Relaxed surfaces of NbTaW2 (Immm)

Miller indices refer to the conventional cell with roughly a = 3.2 Å, b = 4.5 Å, c = 9.2 Å. A slab's termination, or an adsorbate's site, needn't be the most stable one. Unless it was free, the lattice is the bulk crystal's, which may come from another functional.

A (010) slab (4 Nb, 4 Ta and 8 W atoms), relaxed in RPBE:
16
Lattice="3.25 0 0 0 9.1829 0 0 0 21.825" pbc="T T F"
Nb 0 0 7.419
Ta 0 4.591 7.441
W 1.625 2.293 7.606
W 1.625 6.89 7.606
Ta 1.625 0 9.732
Nb 1.625 4.591 9.749
W 0 2.303 9.754
W 0 6.88 9.754
Nb 0 0 12.076
W 1.625 2.288 12.071
Ta 0 4.591 12.093
W 1.625 6.894 12.071
W 0 2.299 14.219
W 0 6.884 14.219
Ta 1.625 0 14.384
Nb 1.625 4.591 14.406

A (010) slab with H added as an adsorbate (1 H, 8 Nb, 8 Ta and 16 W atoms), relaxed in RPBE with the first 16 atoms held:
33
Lattice="6.5001 0 0 0 9.1829 0 0 0 21.825" pbc="T T F"
Nb 0 0 6.169
Nb 3.25 0 6.169
Ta 0 4.591 6.191
Ta 3.25 4.591 6.191
W 1.625 2.293 6.356
W 4.875 2.293 6.356
W 1.625 6.89 6.356
W 4.875 6.89 6.356
Ta 1.625 0 8.482
Ta 4.875 0 8.482
W 0 2.303 8.504
W 3.25 2.303 8.504
Nb 1.625 4.591 8.499
Nb 4.875 4.591 8.499
W 0 6.88 8.504
W 3.25 6.88 8.504
Nb 0 0.006 10.816
W 1.627 2.285 10.824
W 4.873 2.285 10.824
Ta 3.25 4.576 10.835
W 1.623 6.895 10.823
W 4.877 6.895 10.823
Nb 3.25 9.181 10.822
Ta 0 4.584 10.854
W 0 2.27 12.974
W 3.25 2.288 12.981
W 0 6.891 12.975
W 3.25 6.886 12.962
Ta 1.617 9.171 13.137
Ta 4.883 9.171 13.137
Nb 1.641 4.563 13.181
Nb 4.858 4.563 13.181
H 0 5.415 14.197

A (010) slab with H added as an adsorbate (1 H, 8 Nb, 8 Ta and 16 W atoms), relaxed in RPBE with the first 16 atoms held:
33
Lattice="6.5001 0 0 0 9.1829 0 0 0 21.825" pbc="T T F"
Nb 0 0 6.169
Nb 3.25 0 6.169
Ta 0 4.591 6.191
Ta 3.25 4.591 6.191
W 1.625 2.293 6.356
W 4.875 2.293 6.356
W 1.625 6.89 6.356
W 4.875 6.89 6.356
Ta 1.625 0 8.482
Ta 4.875 0 8.482
W 0 2.303 8.504
W 3.25 2.303 8.504
Nb 1.625 4.591 8.499
Nb 4.875 4.591 8.499
W 0 6.88 8.504
W 3.25 6.88 8.504
W 1.624 2.29 10.822
W 4.876 2.29 10.822
Ta 0 4.592 10.836
Ta 3.25 4.586 10.838
W 1.628 6.891 10.825
W 4.873 6.891 10.825
Nb 0 9.18 10.839
Nb 3.25 9.176 10.818
W 0 2.302 12.979
W 3.25 2.302 12.968
W 0 6.854 12.964
W 3.25 6.877 12.972
Nb 1.618 4.573 13.161
Nb 4.882 4.573 13.161
Ta 1.642 9.166 13.159
Ta 4.858 9.166 13.159
H 0 0.803 14.181

A (010) slab with H added as an adsorbate (1 H, 8 Nb, 8 Ta and 16 W atoms), relaxed in RPBE with the first 16 atoms held:
33
Lattice="6.5001 0 0 0 9.1829 0 0 0 21.825" pbc="T T F"
Nb 0 0 6.169
Nb 3.25 0 6.169
Ta 0 4.591 6.191
Ta 3.25 4.591 6.191
W 1.625 2.293 6.356
W 4.875 2.293 6.356
W 1.625 6.89 6.356
W 4.875 6.89 6.356
Ta 1.625 0 8.482
Ta 4.875 0 8.482
W 0 2.303 8.504
W 3.25 2.303 8.504
Nb 1.625 4.591 8.499
Nb 4.875 4.591 8.499
W 0 6.88 8.504
W 3.25 6.88 8.504
Nb 0 0.003 10.823
Nb 3.25 0.003 10.823
W 1.625 2.294 10.827
W 4.875 2.293 10.81
Ta 0.001 4.589 10.842
Ta 3.249 4.589 10.842
W 1.625 6.891 10.823
W 4.875 6.893 10.822
W 3.274 2.306 12.996
W 6.476 2.306 12.996
W 3.258 6.883 12.972
W 6.492 6.883 12.972
Ta 1.625 9.163 13.128
Ta 4.875 9.175 13.141
Nb 1.625 4.629 13.164
Nb 4.875 4.589 13.171
H 1.625 1.848 14.045

A (010) slab with N added as an adsorbate (1 N, 8 Nb, 8 Ta and 16 W atoms), relaxed in RPBE with the first 16 atoms held:
33
Lattice="6.5001 0 0 0 9.1829 0 0 0 21.825" pbc="T T F"
Nb 0 0 6.169
Nb 3.25 0 6.169
Ta 0 4.591 6.191
Ta 3.25 4.591 6.191
W 1.625 2.293 6.356
W 4.875 2.293 6.356
W 1.625 6.89 6.356
W 4.875 6.89 6.356
Ta 1.625 0 8.482
Ta 4.875 0 8.482
W 0 2.303 8.504
W 3.25 2.303 8.504
Nb 1.625 4.591 8.499
Nb 4.875 4.591 8.499
W 0 6.88 8.504
W 3.25 6.88 8.504
W 1.625 2.286 10.792
W 4.875 2.291 10.758
Ta 0.002 4.588 10.849
Ta 3.248 4.588 10.849
W 1.625 6.892 10.841
W 4.875 6.889 10.821
Nb 0.002 9.18 10.837
Nb 3.248 9.18 10.837
W 3.267 2.295 13
W 6.483 2.295 13
W 0.012 6.866 12.999
W 3.238 6.866 12.999
Ta 4.875 9.145 13.115
Nb 1.625 4.608 13.202
Nb 4.875 4.634 13.176
Ta 1.625 9.145 13.207
N 1.625 2.084 14.08

A (010) slab with N added as an adsorbate (1 N, 8 Nb, 8 Ta and 16 W atoms), relaxed in RPBE with the first 16 atoms held:
33
Lattice="6.5001 0 0 0 9.1829 0 0 0 21.825" pbc="T T F"
Nb 0 0 6.169
Nb 3.25 0 6.169
Ta 0 4.591 6.191
Ta 3.25 4.591 6.191
W 1.625 2.293 6.356
W 4.875 2.293 6.356
W 1.625 6.89 6.356
W 4.875 6.89 6.356
Ta 1.625 0 8.482
Ta 4.875 0 8.482
W 0 2.303 8.504
W 3.25 2.303 8.504
Nb 1.625 4.591 8.499
Nb 4.875 4.591 8.499
W 0 6.88 8.504
W 3.25 6.88 8.504
Nb 0 0.008 10.83
W 1.631 2.297 10.831
W 4.869 2.297 10.831
Ta 0 4.597 10.839
Ta 3.25 4.605 10.824
W 1.63 6.901 10.822
W 4.87 6.901 10.822
Nb 3.25 9.182 10.811
W 3.25 2.333 12.92
W 0 6.839 12.949
W 0 2.405 13.049
W 3.25 6.853 13.01
Ta 1.609 0.007 13.203
Ta 4.891 0.007 13.203
Nb 1.623 4.657 13.164
Nb 4.877 4.657 13.164
N 0 0.772 14.199

A (112) slab (4 Nb, 4 Ta and 8 W atoms), relaxed in RPBE:
16
Lattice="5.3898 0 0 0.9973 5.5571 0 0 0 21.8132" pbc="T T F"
Nb 1.008 5.554 7.428
Ta 0.51 2.783 7.487
W 2.912 1.35 7.582
W 3.394 4.137 7.569
W 1.452 0.691 9.737
Nb 4.414 2.058 9.749
W 1.968 3.474 9.748
Ta 4.915 4.84 9.746
Ta 2.925 1.39 12.068
W 5.872 2.756 12.066
Nb 3.426 4.172 12.064
W 0.998 5.539 12.076
W 4.446 2.093 14.244
W 4.928 4.88 14.231
Ta 1.94 3.446 14.326
Nb 1.442 0.676 14.385

A (112) slab with H added as an adsorbate (1 H, 8 Nb, 8 Ta and 16 W atoms), relaxed in RPBE with the first 16 atoms held:
33
Lattice="-4.3925 5.5571 0 -6.3872 -5.5571 0 0 0 21.8132" pbc="T T F"
Ta -5.877 -2.774 6.237
Nb -10.769 -0.003 6.178
Nb -5.379 -0.003 6.178
Ta -4.88 2.783 6.237
W -8.383 -1.42 6.319
W -2.993 -1.42 6.319
W -7.867 1.35 6.332
W -2.477 1.35 6.332
Nb -7.363 -3.5 8.499
W -4.419 -2.083 8.498
Ta -6.862 -0.717 8.496
Ta -1.472 -0.717 8.496
W -9.328 0.691 8.487
W -3.938 0.691 8.487
Nb -6.366 2.058 8.499
W -3.422 3.474 8.498
W -5.907 -2.799 10.817
Nb -8.356 -1.392 10.817
Nb -2.963 -1.388 10.818
W -5.393 -0.015 10.829
Ta -7.857 1.381 10.826
Ta -2.466 1.385 10.816
W -4.907 2.746 10.807
W -4.398 5.53 10.826
W -7.332 -3.472 12.997
W -6.859 -0.719 12.986
W -1.457 -0.669 12.983
W -6.335 2.069 13.021
Ta -4.458 -2.107 13.074
Nb -3.96 0.673 13.144
Ta -3.466 3.427 13.076
Nb -9.347 0.659 13.157
H -7.971 1.992 14.126

A (112) slab with H added as an adsorbate (1 H, 8 Nb, 8 Ta and 16 W atoms), relaxed in RPBE with the first 16 atoms held:
33
Lattice="-4.3925 5.5571 0 -6.3872 -5.5571 0 0 0 21.8132" pbc="T T F"
Ta -5.877 -2.774 6.237
Nb -10.769 -0.003 6.178
Nb -5.379 -0.003 6.178
Ta -4.88 2.783 6.237
W -8.383 -1.42 6.319
W -2.993 -1.42 6.319
W -7.867 1.35 6.332
W -2.477 1.35 6.332
Nb -7.363 -3.5 8.499
W -4.419 -2.083 8.498
Ta -6.862 -0.717 8.496
Ta -1.472 -0.717 8.496
W -9.328 0.691 8.487
W -3.938 0.691 8.487
Nb -6.366 2.058 8.499
W -3.422 3.474 8.498
W -5.909 -2.8 10.813
Nb -8.355 -1.388 10.813
Nb -2.962 -1.384 10.822
W -5.393 -0.024 10.829
Ta -7.856 1.387 10.818
Ta -2.465 1.387 10.82
W -4.909 2.747 10.818
W -4.395 5.542 10.823
W -7.334 -3.469 13.001
W -6.863 -0.682 12.99
W -1.46 -0.661 13.01
W -6.342 2.07 13
Ta -4.468 -2.109 13.089
Nb -9.346 0.663 13.135
Nb -3.962 0.694 13.139
Ta -3.45 3.441 13.078
H -2.589 -1.996 14.063

A (112) slab with N added as an adsorbate (1 N, 8 Nb, 8 Ta and 16 W atoms), relaxed in RPBE with the first 16 atoms held:
33
Lattice="-4.3925 5.5571 0 -6.3872 -5.5571 0 0 0 21.8132" pbc="T T F"
Ta -5.877 -2.774 6.237
Nb -10.769 -0.003 6.178
Nb -5.379 -0.003 6.178
Ta -4.88 2.783 6.237
W -8.383 -1.42 6.319
W -2.993 -1.42 6.319
W -7.867 1.35 6.332
W -2.477 1.35 6.332
Nb -7.363 -3.5 8.499
W -4.419 -2.083 8.498
Ta -6.862 -0.717 8.496
Ta -1.472 -0.717 8.496
W -9.328 0.691 8.487
W -3.938 0.691 8.487
Nb -6.366 2.058 8.499
W -3.422 3.474 8.498
W -5.901 -2.806 10.834
Nb -2.963 -1.39 10.798
W -5.367 -0.016 10.783
Ta -7.852 1.371 10.818
Ta -2.469 1.392 10.815
W -4.936 2.754 10.783
W -4.4 5.54 10.84
Nb -8.36 -1.396 10.875
W -7.335 -3.421 12.996
W -1.495 -0.634 13.003
W -6.576 -0.546 13.033
W -6.356 2.133 13.006
Ta -4.414 -2.168 13.091
Nb -9.342 0.593 13.119
Nb -3.898 0.604 13.144
Ta -3.735 3.337 13.125
N -8.283 -1.457 13.347

A (112) slab with N added as an adsorbate (1 N, 8 Nb, 8 Ta and 16 W atoms), relaxed in RPBE with the first 16 atoms held:
33
Lattice="-4.3925 5.5571 0 -6.3872 -5.5571 0 0 0 21.8132" pbc="T T F"
Ta -5.877 -2.774 6.237
Nb -10.769 -0.003 6.178
Nb -5.379 -0.003 6.178
Ta -4.88 2.783 6.237
W -8.383 -1.42 6.319
W -2.993 -1.42 6.319
W -7.867 1.35 6.332
W -2.477 1.35 6.332
Nb -7.363 -3.5 8.499
W -4.419 -2.083 8.498
Ta -6.862 -0.717 8.496
Ta -1.472 -0.717 8.496
W -9.328 0.691 8.487
W -3.938 0.691 8.487
Nb -6.366 2.058 8.499
W -3.422 3.474 8.498
W -5.941 -2.807 10.787
Nb -8.352 -1.392 10.804
Nb -2.968 -1.395 10.795
W -10.753 -0.018 10.784
Ta -7.851 1.403 10.835
Ta -2.47 1.36 10.826
W -4.913 2.754 10.838
W -5.396 -0.026 10.855
W -7.347 -3.465 12.986
W -6.868 -0.665 13
W -1.407 -0.673 13.022
Ta -4.544 -2.151 13.115
Nb -9.355 0.634 13.102
W -6.344 2.088 13.067
Ta -3.467 3.402 13.066
Nb -3.965 0.618 13.193
N -2.828 -1.587 14.031

A (112) slab with N added as an adsorbate (1 N, 8 Nb, 8 Ta and 16 W atoms), relaxed in RPBE with the first 16 atoms held:
33
Lattice="-4.3925 5.5571 0 -6.3872 -5.5571 0 0 0 21.8132" pbc="T T F"
Ta -5.877 -2.774 6.237
Nb -10.769 -0.003 6.178
Nb -5.379 -0.003 6.178
Ta -4.88 2.783 6.237
W -8.383 -1.42 6.319
W -2.993 -1.42 6.319
W -7.867 1.35 6.332
W -2.477 1.35 6.332
Nb -7.363 -3.5 8.499
W -4.419 -2.083 8.498
Ta -6.862 -0.717 8.496
Ta -1.472 -0.717 8.496
W -9.328 0.691 8.487
W -3.938 0.691 8.487
Nb -6.366 2.058 8.499
W -3.422 3.474 8.498
W -5.905 -2.799 10.807
Nb -8.329 -1.387 10.798
Nb -2.958 -1.385 10.829
W -5.391 -0.008 10.835
Ta -7.877 1.384 10.784
Ta -2.468 1.389 10.835
W -4.909 2.756 10.802
W -4.398 5.539 10.847
W -7.331 -3.461 13.017
W -6.842 -0.69 12.983
W -6.348 2.102 13.039
Ta -4.427 -2.09 13.059
W -1.475 -0.629 13.054
Nb -9.32 0.698 13.102
Ta -3.424 3.476 13.11
Nb -3.912 0.69 13.174
N -5.115 3.112 14.156
